Relaxed point defects in SrSbBiO6 (P312)

Each is one defect in a periodic cell, named by the atoms that it adds and removes. Nearby atoms may have rearranged, and its site needn't be the most stable one. Unless it was free, the lattice is the bulk crystal's, which may come from another functional.

One Bi vacancy (Bi7O48Sb8Sr8, charge -5), relaxed in r2SCAN:
71
Lattice="0 0 -10.7522 -5.4343 -9.4124 0 -10.8685 0 0" pbc="T T T"
Sr -16.174 -9.345 -10.586
Sr -11.007 -9.336 -10.585
Sr -13.587 -4.856 -10.587
Sr -8.151 -4.707 -10.604
O -11.678 -7.536 -9.368
O -3.932 -6.334 -9.36
O -8.82 -0.241 -9.404
O -6.422 -7.63 -9.226
O -9.22 -6.356 -9.153
O -6.187 -4.804 -9.154
O -11.556 -4.743 -9.213
O -9.057 -2.955 -9.163
O -3.658 -2.927 -9.191
O -6.478 -1.756 -9.232
O -1.076 -1.707 -9.195
O -3.421 -0.079 -9.198
Bi -8.155 -7.788 -8.07
Sb -11.025 -6.362 -8.055
Sb -5.288 -6.363 -8.06
Bi -10.82 -3.164 -8.063
Bi -5.483 -3.168 -8.061
Sb -2.718 -1.57 -8.065
Sb -8.146 -1.391 -8.081
O -7.09 -6.363 -6.974
O -10.12 -4.798 -6.966
O -7.256 -2.959 -6.979
O -9.883 -7.632 -6.906
O -4.761 -4.746 -6.897
O -1.773 -2.916 -6.929
O -9.816 -1.731 -6.921
O -4.359 -1.712 -6.931
O -2.023 -0.075 -6.935
O -4.636 -7.551 -6.759
O -7.443 -0.237 -6.778
O -12.364 -6.348 -6.739
Sr -16.188 -9.342 -5.539
Sr -10.995 -9.34 -5.543
Sr -13.584 -4.849 -5.542
Sr -8.148 -4.708 -5.525
O -11.798 -7.636 -3.8
O -6.381 -7.621 -3.821
O -9.22 -6.413 -3.818
O -3.793 -6.403 -3.799
O -11.559 -4.786 -3.82
O -6.142 -4.784 -3.817
O -9.092 -2.933 -3.821
O -3.644 -2.938 -3.814
O -6.514 -1.722 -3.827
O -1.072 -1.696 -3.818
O -8.863 -0.086 -3.804
O -3.433 -0.087 -3.816
Bi -8.151 -7.86 -2.687
Bi -13.586 -7.847 -2.691
Sb -10.86 -6.274 -2.688
Sb -5.442 -6.272 -2.687
Bi -10.879 -3.135 -2.688
Bi -5.425 -3.134 -2.688
Sb -8.151 -1.58 -2.693
Sb -2.717 -1.572 -2.686
O -9.921 -7.622 -1.553
O -4.501 -7.634 -1.576
O -12.51 -6.407 -1.579
O -7.082 -6.412 -1.557
O -10.16 -4.784 -1.558
O -4.745 -4.785 -1.552
O -7.214 -2.932 -1.562
O -1.788 -2.935 -1.557
O -9.788 -1.72 -1.559
O -4.364 -1.692 -1.56
O -7.438 -0.087 -1.585
O -1.996 -0.087 -1.56

One Sb vacancy (Bi8O48Sb7Sr8, charge -5), relaxed in r2SCAN:
71
Lattice="0 0 -10.7522 -5.4343 -9.4124 0 -10.8685 0 0" pbc="T T T"
Sr -5.417 -9.275 -10.608
Sr -8.04 -4.792 -10.607
Sr -2.844 -4.753 -10.611
Sr -5.433 0 -10.576
O -6.68 -7.644 -9.568
O -14.486 -6.649 -9.553
O -5.998 -4.514 -9.563
O -11.806 -7.668 -9.153
O -9.257 -6.353 -9.179
O -11.579 -4.782 -9.194
O -9.091 -2.927 -9.202
O -3.596 -2.917 -9.186
O -6.473 -1.688 -9.158
O -1.069 -1.699 -9.198
O -8.88 -0.129 -9.19
O -3.451 -0.053 -9.157
Bi -13.75 -7.751 -8.065
Bi -7.984 -7.744 -8.065
Sb -10.869 -6.324 -8.06
Bi -5.431 -3.33 -8.065
Bi -10.868 -3.135 -8.066
Sb -8.108 -1.544 -8.068
Sb -2.759 -1.54 -8.065
O -9.926 -7.666 -6.971
O -7.272 -2.925 -6.95
O -4.393 -1.685 -6.974
O -7.413 -0.06 -6.974
O -12.482 -6.366 -6.939
O -10.167 -4.779 -6.925
O -1.777 -2.923 -6.931
O -9.795 -1.702 -6.933
O -1.987 -0.125 -6.944
O -15.074 -7.665 -6.581
O -7.243 -6.653 -6.573
O -4.858 -4.511 -6.566
Sr -10.866 -9.411 -5.552
Sr -5.454 -9.284 -5.517
Sr -8.026 -4.754 -5.521
Sr -2.819 -4.783 -5.519
O -11.801 -7.631 -3.82
O -6.363 -7.645 -3.789
O -9.229 -6.412 -3.814
O -3.779 -6.395 -3.791
O -11.58 -4.782 -3.812
O -6.155 -4.78 -3.789
O -9.084 -2.93 -3.815
O -3.652 -2.915 -3.813
O -6.508 -1.698 -3.82
O -1.067 -1.696 -3.817
O -8.849 -0.08 -3.814
O -3.421 -0.079 -3.82
Bi -13.579 -7.845 -2.689
Bi -8.152 -7.844 -2.688
Sb -10.866 -6.269 -2.688
Sb -5.432 -6.272 -2.691
Bi -10.867 -3.135 -2.687
Bi -5.432 -3.131 -2.69
Sb -8.155 -1.568 -2.688
Sb -2.709 -1.571 -2.688
O -9.93 -7.631 -1.556
O -4.5 -7.641 -1.588
O -12.503 -6.412 -1.563
O -7.085 -6.392 -1.592
O -10.151 -4.783 -1.562
O -4.709 -4.781 -1.592
O -7.211 -2.915 -1.564
O -1.78 -2.93 -1.559
O -9.799 -1.693 -1.561
O -4.358 -1.698 -1.558
O -7.442 -0.079 -1.555
O -2.014 -0.081 -1.564

One Sb vacancy (Bi8O48Sb7Sr8, charge -4, atomic moments summing to 0.8 μB), loosely relaxed in r2SCAN:
71
Lattice="0 0 -10.7522 -5.4343 -9.4124 0 -10.8685 0 0" pbc="T T T"
Sr -10.87 -9.407 -10.61
Sr -5.407 -9.303 -10.638
Sr -8.069 -4.783 -10.637
Sr -2.824 -4.739 -10.64
O -6.646 -7.627 -9.537
O -14.508 -6.634 -9.528
O -6.003 -4.551 -9.544
O -11.818 -7.661 -9.155
O -9.254 -6.367 -9.178
O -11.577 -4.784 -9.194
O -9.09 -2.925 -9.202
O -3.606 -2.913 -9.192
O -6.476 -1.697 -9.17
O -1.069 -1.699 -9.197
O -8.872 -0.12 -9.189
O -3.435 -0.045 -9.163
Bi -13.734 -7.762 -8.055
Bi -8.008 -7.754 -8.058
Sb -10.873 -6.315 -8.058
Bi -5.435 -3.303 -8.078
Bi -10.867 -3.138 -8.066
Sb -8.112 -1.548 -8.07
Sb -2.75 -1.544 -8.068
O -9.917 -7.657 -6.962
O -7.258 -2.925 -6.952
O -4.391 -1.699 -6.973
O -7.419 -0.06 -6.971
O -12.486 -6.374 -6.934
O -10.168 -4.782 -6.925
O -1.777 -2.92 -6.933
O -9.791 -1.706 -6.935
O -1.993 -0.116 -6.944
O -15.105 -7.656 -6.6
O -7.216 -6.627 -6.596
O -4.856 -4.538 -6.598
Sr -5.454 -9.312 -5.488
Sr -2.794 -4.774 -5.49
Sr -8.049 -4.731 -5.488
Sr -5.435 -0.001 -5.521
O -11.802 -7.628 -3.822
O -6.365 -7.642 -3.796
O -9.229 -6.414 -3.816
O -3.78 -6.397 -3.796
O -11.577 -4.781 -3.816
O -6.15 -4.781 -3.794
O -9.088 -2.927 -3.817
O -3.657 -2.912 -3.815
O -6.51 -1.702 -3.823
O -1.069 -1.701 -3.817
O -8.845 -0.081 -3.815
O -3.418 -0.079 -3.823
Bi -13.582 -7.843 -2.69
Bi -8.15 -7.844 -2.689
Sb -10.866 -6.267 -2.688
Sb -5.431 -6.274 -2.691
Bi -10.866 -3.137 -2.687
Bi -5.435 -3.133 -2.687
Sb -8.155 -1.571 -2.687
Sb -2.711 -1.568 -2.687
O -9.927 -7.626 -1.555
O -4.498 -7.639 -1.582
O -12.502 -6.415 -1.561
O -7.082 -6.398 -1.585
O -10.156 -4.782 -1.558
O -4.714 -4.782 -1.586
O -7.211 -2.915 -1.559
O -1.778 -2.927 -1.558
O -9.798 -1.698 -1.559
O -4.357 -1.701 -1.555
O -7.447 -0.079 -1.555
O -2.017 -0.079 -1.559

One interstitial Bi atom (Bi9O48Sb8Sr8, charge +5), loosely relaxed in r2SCAN:
73
Lattice="0 0 -10.7522 -5.4343 -9.4124 0 -10.8685 0 0" pbc="T T T"
O -11.648 -7.612 -9.26
O -6.343 -7.544 -9.269
O -9.326 -6.279 -9.257
O -11.641 -4.936 -9.259
O -1.158 -1.717 -9.27
O -8.809 -0.149 -9.265
O -8.878 -9.389 -9.2
O -14.56 -6.437 -9.2
O -5.845 -4.745 -9.234
O -9.163 -3 -9.197
O -3.838 -2.683 -9.239
O -6.624 -1.974 -9.233
Bi -13.64 -7.937 -8.096
Bi -8.045 -7.841 -8.094
Sb -5.366 -6.259 -8.073
Bi -10.924 -3.049 -8.097
Sb -8.174 -1.634 -8.07
Sb -2.762 -1.518 -8.075
Bi -5.434 -3.135 -7.91
Sb -10.87 -6.275 -7.795
O -4.503 -7.654 -6.96
O -7.088 -6.324 -7.036
O -1.848 -2.979 -7.041
O -9.813 -1.693 -6.956
O -7.372 -0.11 -7.035
O -1.986 -0.073 -6.962
O -9.779 -7.564 -6.878
O -12.53 -6.58 -6.878
O -4.725 -4.81 -6.859
O -10.302 -4.687 -6.877
O -7.238 -2.913 -6.856
O -4.339 -1.684 -6.861
Sr -10.87 -9.411 -5.378
Sr -13.584 -4.707 -5.379
Sr -8.153 -4.706 -5.378
Sr 0.001 0 -5.378
O -11.962 -7.56 -3.879
O -9.207 -6.574 -3.878
O -6.144 -4.811 -3.898
O -11.436 -4.684 -3.88
O -3.629 -2.914 -3.898
O -6.529 -1.686 -3.898
O -6.368 -7.653 -3.799
O -1.056 -1.684 -3.796
O -8.877 -0.069 -3.799
O -3.779 -6.324 -3.718
O -9.022 -2.976 -3.72
O -3.501 -0.109 -3.719
Sb -10.869 -6.273 -2.963
Bi -5.434 -3.137 -2.847
Bi -8.1 -7.935 -2.661
Bi -13.692 -7.842 -2.659
Sb -5.501 -6.261 -2.685
Bi -10.813 -3.045 -2.661
Sb -2.696 -1.633 -2.683
Sb -8.106 -1.516 -2.684
O -12.853 -9.389 -1.557
O -7.177 -6.438 -1.558
O -12.572 -2.996 -1.558
O -10.094 -7.61 -1.498
O -4.53 -7.552 -1.49
O -12.415 -6.279 -1.498
O -10.103 -4.934 -1.495
O -5.026 -4.748 -1.52
O -7.035 -2.689 -1.522
O -4.246 -1.977 -1.522
O -9.708 -1.713 -1.489
O -2.07 -0.146 -1.486
Sr -5.437 -9.41 -0.002
Bi -10.87 -6.276 0
Sr -7.688 -4.439 -0.002
Sr -3.179 -4.439 -0.002
Sr -5.433 -0.535 -0.001

One interstitial Sb atom (Bi8O48Sb9Sr8, charge +5), loosely relaxed in r2SCAN:
73
Lattice="0 0 -10.7522 -5.4343 -9.4124 0 -10.8685 0 0" pbc="T T T"
O -11.646 -7.561 -9.393
O -9.371 -6.302 -9.391
O -11.597 -4.963 -9.392
O -6.344 -7.54 -9.284
O -1.162 -1.719 -9.283
O -8.803 -0.149 -9.282
O -3.715 -6.428 -9.216
O -5.875 -4.741 -9.221
O -9.145 -2.983 -9.214
O -3.826 -2.711 -9.225
O -6.606 -1.95 -9.221
O -3.44 -0.002 -9.214
Bi -13.649 -7.925 -8.133
Bi -8.05 -7.856 -8.129
Sb -5.379 -6.254 -8.072
Bi -10.909 -3.046 -8.132
Sb -8.164 -1.626 -8.07
Sb -2.76 -1.53 -8.071
Sb -10.87 -6.277 -7.89
Bi -5.435 -3.135 -7.907
O -7.111 -6.337 -7.052
O -1.825 -2.993 -7.056
O -7.372 -0.084 -7.051
O -4.504 -7.656 -6.976
O -9.8 -7.568 -6.953
O -12.524 -6.558 -6.955
O -10.286 -4.704 -6.954
O -9.815 -1.689 -6.973
O -1.984 -0.072 -6.975
O -4.731 -4.814 -6.852
O -7.24 -2.908 -6.85
O -4.333 -1.686 -6.852
Sr -10.87 -9.394 -5.378
Sr -13.571 -4.716 -5.379
Sr -8.167 -4.714 -5.377
Sr -10.867 0.001 -5.377
O -6.138 -4.815 -3.906
O -3.628 -2.908 -3.905
O -6.535 -1.688 -3.905
O -6.367 -7.655 -3.784
O -11.94 -7.564 -3.804
O -9.214 -6.553 -3.801
O -11.452 -4.701 -3.803
O -1.053 -1.682 -3.78
O -8.88 -0.069 -3.782
O -3.756 -6.338 -3.703
O -9.045 -2.988 -3.705
O -3.501 -0.083 -3.703
Sb -10.87 -6.274 -2.866
Bi -5.434 -3.137 -2.85
Sb -5.489 -6.256 -2.687
Sb -2.705 -1.625 -2.685
Sb -8.107 -1.529 -2.686
Bi -13.687 -7.856 -2.623
Bi -8.09 -7.924 -2.625
Bi -10.828 -3.043 -2.624
O -4.529 -7.548 -1.474
O -7.153 -6.428 -1.542
O -4.996 -4.744 -1.534
O -1.724 -2.98 -1.541
O -7.046 -2.717 -1.536
O -4.264 -1.954 -1.535
O -9.704 -1.718 -1.472
O -2.074 -0.147 -1.471
O -7.423 -0.002 -1.541
O -10.096 -7.56 -1.366
O -12.371 -6.304 -1.365
O -10.145 -4.961 -1.364
Sr -5.437 -9.411 -0.002
Sb -10.871 -6.276 -0.003
Sr -7.718 -4.456 -0.003
Sr -3.15 -4.454 -0.003
Sr -5.432 -0.501 -0.001

One interstitial Sb atom (Bi8O48Sb9Sr8, charge +4, atomic moments summing to 0.8 μB), loosely relaxed in r2SCAN:
73
Lattice="0 0 -10.7522 -5.4343 -9.4124 0 -10.8685 0 0" pbc="T T T"
O -11.658 -7.563 -9.362
O -9.365 -6.313 -9.366
O -11.593 -4.949 -9.365
O -6.331 -7.542 -9.278
O -1.166 -1.709 -9.279
O -8.81 -0.154 -9.277
O -3.714 -6.421 -9.213
O -5.88 -4.742 -9.218
O -9.136 -2.986 -9.213
O -3.82 -2.718 -9.22
O -6.602 -1.942 -9.218
O -3.444 -0.006 -9.214
Bi -13.633 -7.927 -8.129
Bi -8.055 -7.84 -8.125
Sb -5.371 -6.258 -8.068
Bi -10.918 -3.056 -8.129
Sb -8.171 -1.63 -8.07
Sb -2.76 -1.521 -8.069
Sb -10.87 -6.275 -7.87
Bi -5.435 -3.134 -7.907
O -4.493 -7.656 -6.97
O -7.085 -6.334 -7.032
O -1.839 -2.97 -7.035
O -9.819 -1.694 -6.97
O -7.378 -0.105 -7.036
O -1.988 -0.063 -6.97
O -9.806 -7.566 -6.925
O -12.522 -6.552 -6.929
O -4.715 -4.808 -6.858
O -10.281 -4.707 -6.928
O -7.244 -2.921 -6.858
O -4.345 -1.675 -6.858
Sr -10.87 -9.388 -5.378
Sr -5.434 -9.411 -5.378
Sr -13.567 -4.718 -5.379
Sr -8.171 -4.717 -5.378
O -6.152 -4.812 -3.9
O -3.625 -2.924 -3.899
O -6.525 -1.678 -3.898
O -6.377 -7.657 -3.787
O -11.935 -7.566 -3.828
O -9.219 -6.548 -3.828
O -11.457 -4.705 -3.829
O -1.049 -1.691 -3.785
O -8.877 -0.064 -3.786
O -3.782 -6.338 -3.722
O -9.03 -2.972 -3.721
O -3.491 -0.108 -3.724
Sb -10.871 -6.273 -2.886
Bi -5.435 -3.139 -2.849
Sb -5.497 -6.261 -2.688
Sb -2.699 -1.63 -2.688
Sb -8.107 -1.523 -2.687
Bi -8.107 -7.927 -2.629
Bi -13.682 -7.843 -2.626
Bi -10.818 -3.055 -2.629
O -4.541 -7.551 -1.48
O -7.152 -6.423 -1.543
O -4.987 -4.746 -1.538
O -1.728 -2.982 -1.544
O -7.051 -2.725 -1.539
O -4.266 -1.949 -1.539
O -9.702 -1.709 -1.478
O -2.069 -0.156 -1.476
O -7.415 -0.008 -1.544
O -10.086 -7.56 -1.391
O -12.381 -6.313 -1.391
O -10.15 -4.949 -1.393
Sr -5.439 -9.411 -0.002
Sb -10.873 -6.274 -0.002
Sr -7.723 -4.462 -0.002
Sr -3.145 -4.456 -0.003
Sr -5.429 -0.494 -0.001

O in place of one Sr atom (Bi8O49Sb8Sr7, charge +2), loosely relaxed in r2SCAN:
72
Lattice="0 0 -10.7522 -5.4343 -9.4124 0 -10.8685 0 0" pbc="T T T"
Sr -5.378 -0.059 -10.723
O -15.365 -9.046 -10.597
O -14.386 -9.309 -9.719
O -3.845 -6.369 -9.253
O -11.605 -4.82 -9.253
O -1.158 -1.744 -9.278
O -11.836 -7.621 -9.204
O -6.401 -7.552 -9.224
O -9.236 -6.428 -9.243
O -6.168 -4.742 -9.163
O -9.109 -2.931 -9.218
O -3.724 -2.867 -9.239
O -6.593 -1.738 -9.165
O -3.487 -0.062 -9.164
Bi -10.964 -3.121 -8.173
Bi -8.144 -7.847 -8.098
Bi -13.581 -7.677 -8.073
Sb -5.49 -6.257 -8.062
Sb -10.837 -6.243 -8.097
Sb -2.729 -1.546 -8.094
Bi -5.405 -3.146 -8.035
Sb -8.16 -1.762 -7.978
O -7.615 -0.063 -7.157
O -4.484 -7.639 -6.978
O -10.203 -4.714 -6.999
O -9.844 -1.699 -6.997
O -9.906 -7.561 -6.936
O -12.472 -6.384 -6.913
O -7.079 -6.436 -6.889
O -4.687 -4.816 -6.943
O -1.808 -2.905 -6.946
O -4.36 -1.718 -6.923
O -2.048 -0.071 -6.936
O -7.163 -2.944 -6.816
Sr -10.796 -9.395 -5.426
Sr -8.283 -4.761 -5.397
Sr -13.515 -4.636 -5.374
Sr -0.062 -0.041 -5.394
O -6.129 -4.694 -3.989
O -11.756 -7.602 -3.87
O -9.127 -2.906 -3.863
O -3.67 -2.908 -3.861
O -6.394 -7.659 -3.803
O -9.174 -6.451 -3.767
O -11.507 -4.791 -3.823
O -1.077 -1.741 -3.833
O -6.531 -1.638 -3.824
O -8.87 -0.071 -3.772
O -3.42 -0.104 -3.848
O -3.868 -6.584 -3.581
Sb -5.625 -6.151 -2.838
Bi -13.413 -7.937 -2.712
Sb -10.82 -6.256 -2.676
Bi -5.426 -3.082 -2.741
Sb -8.169 -1.633 -2.687
Sb -2.705 -1.579 -2.695
Bi -8.18 -7.931 -2.619
Bi -10.875 -3.128 -2.647
O -12.524 -6.452 -1.566
O -7.068 -6.434 -1.562
O -4.812 -4.83 -1.628
O -7.185 -2.98 -1.604
O -1.816 -2.982 -1.607
O -9.972 -7.641 -1.532
O -10.196 -4.79 -1.511
O -9.733 -1.785 -1.514
O -4.345 -1.763 -1.548
O -7.438 -0.145 -1.509
O -2.07 -0.122 -1.519
O -15.112 -8.072 -0.617
Sr -8.145 -4.713 -0.005
Sr -2.753 -4.619 -0.035

O in place of one Sr atom (Bi8O49Sb8Sr7, charge -2, atomic moments summing to 1.7 μB), loosely relaxed in r2SCAN:
72
Lattice="0 0 -10.7522 -5.4343 -9.4124 0 -10.8685 0 0" pbc="T T T"
Sr -2.75 -4.675 -10.747
Sr -8.139 -4.589 -10.747
O -6.392 -7.557 -9.253
O -11.794 -7.626 -9.245
O -9.217 -6.385 -9.246
O -3.76 -6.363 -9.161
O -11.574 -4.773 -9.206
O -6.132 -4.76 -9.164
O -1.169 -1.798 -9.175
O -8.771 -0.11 -9.193
O -3.473 -0.1 -9.179
O -9.085 -2.944 -9.105
O -3.721 -2.922 -9.143
O -6.527 -1.756 -9.136
Bi -13.58 -7.878 -8.109
Bi -8.12 -7.841 -8.146
Sb -10.856 -6.271 -8.12
Sb -5.433 -6.29 -8.078
Bi -5.464 -3.151 -7.975
Bi -10.903 -3.111 -8.045
Sb -8.168 -1.56 -7.994
Sb -2.749 -1.578 -8.025
O -9.883 -7.596 -6.98
O -4.477 -7.634 -6.954
O -12.481 -6.467 -6.967
O -7.063 -6.452 -6.92
O -10.213 -4.785 -6.935
O -4.754 -4.812 -6.889
O -1.801 -2.914 -6.856
O -9.826 -1.687 -6.886
O -4.382 -1.704 -6.871
O -7.439 -0.068 -6.871
O -2.056 -0.062 -6.93
O -7.238 -2.923 -6.848
Sr -5.489 -9.327 -5.36
Sr -13.538 -4.798 -5.404
Sr -8.195 -4.81 -5.366
Sr -10.798 -9.31 -5.346
O -3.656 -2.952 -3.954
O -3.805 -6.417 -3.893
O -6.094 -4.722 -3.923
O -9.028 -2.946 -3.869
O -6.488 -1.651 -3.877
O -11.918 -7.592 -3.845
O -6.381 -7.527 -3.84
O -9.328 -6.465 -3.819
O -11.534 -4.767 -3.836
O -11.858 -1.723 -3.813
O -8.9 -0.08 -3.817
O -3.293 -0.144 -3.764
Bi -5.423 -3.106 -2.781
Sb -2.684 -1.707 -2.794
Bi -13.665 -7.83 -2.664
Sb -10.94 -6.291 -2.675
Sb -5.422 -6.208 -2.732
Bi -10.782 -3.167 -2.677
Sb -8.132 -1.556 -2.73
Bi -8.161 -7.746 -2.549
O -4.663 -4.696 -1.651
O -1.787 -3.064 -1.674
O -4.511 -7.511 -1.559
O -12.597 -6.355 -1.581
O -7.034 -6.121 -1.597
O -7.121 -2.855 -1.581
O -4.297 -1.743 -1.617
O -7.425 -0.065 -1.613
O -10.128 -7.641 -1.498
O -10.169 -4.827 -1.541
O -9.679 -1.831 -1.543
O -1.969 -0.294 -1.36
O -0.893 -0.508 -0.622
Sr -5.502 -0.079 -0.004

O in place of one Sr atom (Bi8O49Sb8Sr7, charge -4), loosely relaxed in r2SCAN:
72
Lattice="0 0 -10.7522 -5.4343 -9.4124 0 -10.8685 0 0" pbc="T T T"
O -11.772 -7.691 -9.226
O -6.372 -7.504 -9.241
O -9.216 -6.408 -9.235
O -3.749 -6.347 -9.156
O -11.595 -4.866 -9.226
O -6.092 -4.734 -9.171
O -3.689 -2.904 -9.157
O -1.162 -1.808 -9.242
O -8.78 -0.129 -9.211
O -8.989 -2.993 -9.13
O -6.48 -1.71 -9.148
O -3.474 -0.087 -9.133
Bi -13.584 -7.893 -8.125
Bi -8.093 -7.833 -8.121
Sb -10.858 -6.313 -8.108
Sb -5.416 -6.253 -8.057
Bi -10.882 -3.144 -8.085
Bi -5.424 -3.117 -7.98
Sb -8.142 -1.582 -8.028
Sb -2.703 -1.566 -8.03
O -9.87 -7.62 -6.959
O -4.479 -7.627 -6.952
O -12.48 -6.509 -6.949
O -7.059 -6.392 -6.915
O -10.221 -4.845 -6.92
O -4.707 -4.791 -6.887
O -7.198 -2.915 -6.851
O -9.761 -1.702 -6.893
O -4.347 -1.671 -6.874
O -7.439 -0.083 -6.892
O -1.967 -0.056 -6.948
O -1.814 -2.894 -6.844
Sr -5.416 -9.379 -5.361
Sr -13.487 -4.783 -5.391
Sr -8.232 -4.753 -5.359
Sr -10.856 -9.318 -5.348
O -6.098 -4.779 -3.97
O -6.273 -7.556 -3.928
O -3.739 -6.399 -3.884
O -3.659 -3.011 -3.935
O -9.102 -2.891 -3.859
O -6.529 -1.701 -3.905
O -3.474 -0.223 -3.858
O -11.869 -7.54 -3.829
O -9.321 -6.374 -3.815
O -11.533 -4.701 -3.786
O -8.839 -0.058 -3.823
O -1.041 -1.628 -3.744
Sb -5.4 -6.263 -2.761
Bi -5.463 -3.176 -2.809
Sb -2.784 -1.67 -2.781
Sb -8.135 -1.555 -2.72
Bi -13.605 -7.813 -2.65
Bi -8.141 -7.806 -2.632
Sb -10.899 -6.227 -2.642
Bi -10.835 -3.073 -2.603
O -4.657 -4.744 -1.673
O -1.861 -3.046 -1.667
O -4.465 -7.54 -1.562
O -12.573 -6.318 -1.556
O -6.987 -6.16 -1.626
O -7.185 -2.926 -1.618
O -4.422 -1.817 -1.622
O -7.36 -0.079 -1.618
O -10.095 -7.556 -1.478
O -10.18 -4.744 -1.489
O -9.669 -1.755 -1.507
O -2.383 -0.335 -1.235
O -1.202 -0.501 -0.549
Sr -8.1 -4.684 -0.02
Sr -2.761 -4.66 -0.003
Sr -5.369 -0.043 -0.049

O in place of one Sr atom (Bi8O49Sb8Sr7, charge +3, atomic moments summing to 0.8 μB), loosely relaxed in r2SCAN:
72
Lattice="0 0 -10.7522 -5.4343 -9.4124 0 -10.8685 0 0" pbc="T T T"
O -15.361 -9.137 -10.563
O -14.37 -9.36 -9.668
O -6.404 -7.576 -9.257
O -9.256 -6.417 -9.266
O -3.848 -6.401 -9.269
O -11.854 -7.588 -9.227
O -11.614 -4.775 -9.219
O -6.159 -4.76 -9.205
O -9.129 -2.933 -9.211
O -3.673 -2.886 -9.218
O -6.584 -1.749 -9.182
O -1.094 -1.561 -9.194
O -3.522 -0.081 -9.144
Bi -8.143 -7.833 -8.147
Bi -13.58 -7.678 -8.068
Sb -10.838 -6.265 -8.097
Sb -5.492 -6.278 -8.09
Bi -10.914 -3.163 -8.089
Bi -5.429 -3.18 -8.059
Sb -8.156 -1.74 -8.002
Sb -2.811 -1.55 -8.043
O -7.606 -0.064 -7.158
O -9.893 -7.603 -6.969
O -4.489 -7.641 -6.988
O -10.183 -4.764 -6.965
O -4.696 -4.828 -6.97
O -1.801 -2.901 -6.977
O -9.856 -1.67 -7.014
O -1.954 -0.1 -7.011
O -12.461 -6.392 -6.906
O -7.085 -6.449 -6.922
O -4.399 -1.753 -6.894
O -7.184 -2.952 -6.848
Sr -10.827 -9.389 -5.405
Sr -8.247 -4.765 -5.38
Sr -0.032 -0.01 -5.351
Sr -13.546 -4.661 -5.346
O -6.115 -4.667 -3.996
O -11.763 -7.584 -3.894
O -3.395 -0.096 -3.87
O -6.407 -7.622 -3.83
O -9.186 -6.43 -3.773
O -11.533 -4.777 -3.803
O -9.127 -2.909 -3.848
O -3.649 -2.909 -3.834
O -1.07 -1.739 -3.823
O -6.53 -1.626 -3.808
O -8.877 -0.08 -3.77
O -3.869 -6.577 -3.607
Sb -5.622 -6.132 -2.852
Bi -13.415 -7.93 -2.74
Sb -10.83 -6.249 -2.678
Bi -5.415 -3.068 -2.731
Sb -8.169 -1.635 -2.675
Sb -2.695 -1.562 -2.687
Bi -8.183 -7.91 -2.641
Bi -10.877 -3.123 -2.634
O -12.531 -6.465 -1.57
O -7.062 -6.426 -1.575
O -4.803 -4.828 -1.632
O -7.171 -2.968 -1.591
O -1.8 -2.936 -1.551
O -9.976 -7.639 -1.55
O -10.217 -4.791 -1.498
O -9.727 -1.796 -1.491
O -4.345 -1.731 -1.549
O -7.47 -0.122 -1.507
O -2.07 -0.093 -1.524
O -15.128 -8.164 -0.573
Sr -2.762 -4.679 -0.069
Sr -8.15 -4.706 -0.035
Sr -5.401 -0.029 0.001

O in place of one Sr atom (Bi8O49Sb8Sr7, charge +1, atomic moments summing to 0.9 μB), loosely relaxed in r2SCAN:
72
Lattice="0 0 -10.7522 -5.4343 -9.4124 0 -10.8685 0 0" pbc="T T T"
Sr -5.363 -0.073 -10.717
O -15.251 -9.045 -10.607
O -14.205 -9.262 -9.684
O -11.608 -4.818 -9.253
O -9.141 -2.921 -9.255
O -1.212 -1.775 -9.283
O -11.802 -7.614 -9.208
O -6.392 -7.522 -9.195
O -9.222 -6.404 -9.221
O -3.819 -6.252 -9.18
O -3.763 -2.851 -9.21
O -6.595 -1.736 -9.204
O -6.185 -4.723 -9.136
O -3.487 -0.044 -9.142
Bi -10.975 -3.116 -8.174
Bi -8.123 -7.828 -8.081
Bi -13.593 -7.68 -8.133
Sb -10.836 -6.243 -8.093
Sb -8.198 -1.686 -8.074
Sb -2.759 -1.541 -8.067
Sb -5.478 -6.23 -8.033
Bi -5.45 -3.117 -8.005
O -7.602 -0.046 -7.176
O -9.871 -1.639 -7.063
O -4.463 -7.606 -6.963
O -10.215 -4.701 -6.991
O -9.889 -7.544 -6.92
O -12.467 -6.412 -6.922
O -7.068 -6.434 -6.853
O -4.752 -4.765 -6.882
O -7.247 -2.895 -6.871
O -1.824 -2.908 -6.938
O -4.394 -1.685 -6.897
O -2.036 -0.073 -6.93
Sr -10.866 -9.357 -5.424
Sr -8.274 -4.756 -5.413
Sr -13.529 -4.697 -5.387
Sr -0.019 -0.014 -5.398
O -6.12 -4.754 -3.984
O -9.135 -2.91 -3.918
O -3.648 -2.948 -3.879
O -6.522 -1.723 -3.89
O -3.447 -0.121 -3.853
O -6.413 -7.678 -3.792
O -11.808 -7.609 -3.816
O -9.208 -6.459 -3.777
O -11.528 -4.795 -3.819
O -1.069 -1.721 -3.841
O -8.852 -0.078 -3.753
O -3.876 -6.643 -3.523
Sb -5.626 -6.192 -2.802
Bi -5.412 -3.125 -2.771
Sb -10.85 -6.262 -2.665
Bi -10.861 -3.126 -2.67
Sb -8.147 -1.664 -2.727
Sb -2.704 -1.6 -2.716
Bi -13.436 -7.977 -2.591
Bi -8.211 -7.934 -2.634
O -7.179 -3.035 -1.652
O -7.095 -6.45 -1.557
O -4.813 -4.851 -1.615
O -1.801 -2.984 -1.62
O -4.344 -1.8 -1.568
O -7.315 -0.232 -1.566
O -9.983 -7.642 -1.521
O -12.527 -6.443 -1.518
O -10.191 -4.794 -1.527
O -9.7 -1.823 -1.538
O -2.114 -0.131 -1.529
O -15.006 -8.036 -0.651
Sr -8.147 -4.709 -0.002
Sr -2.768 -4.587 -0.018
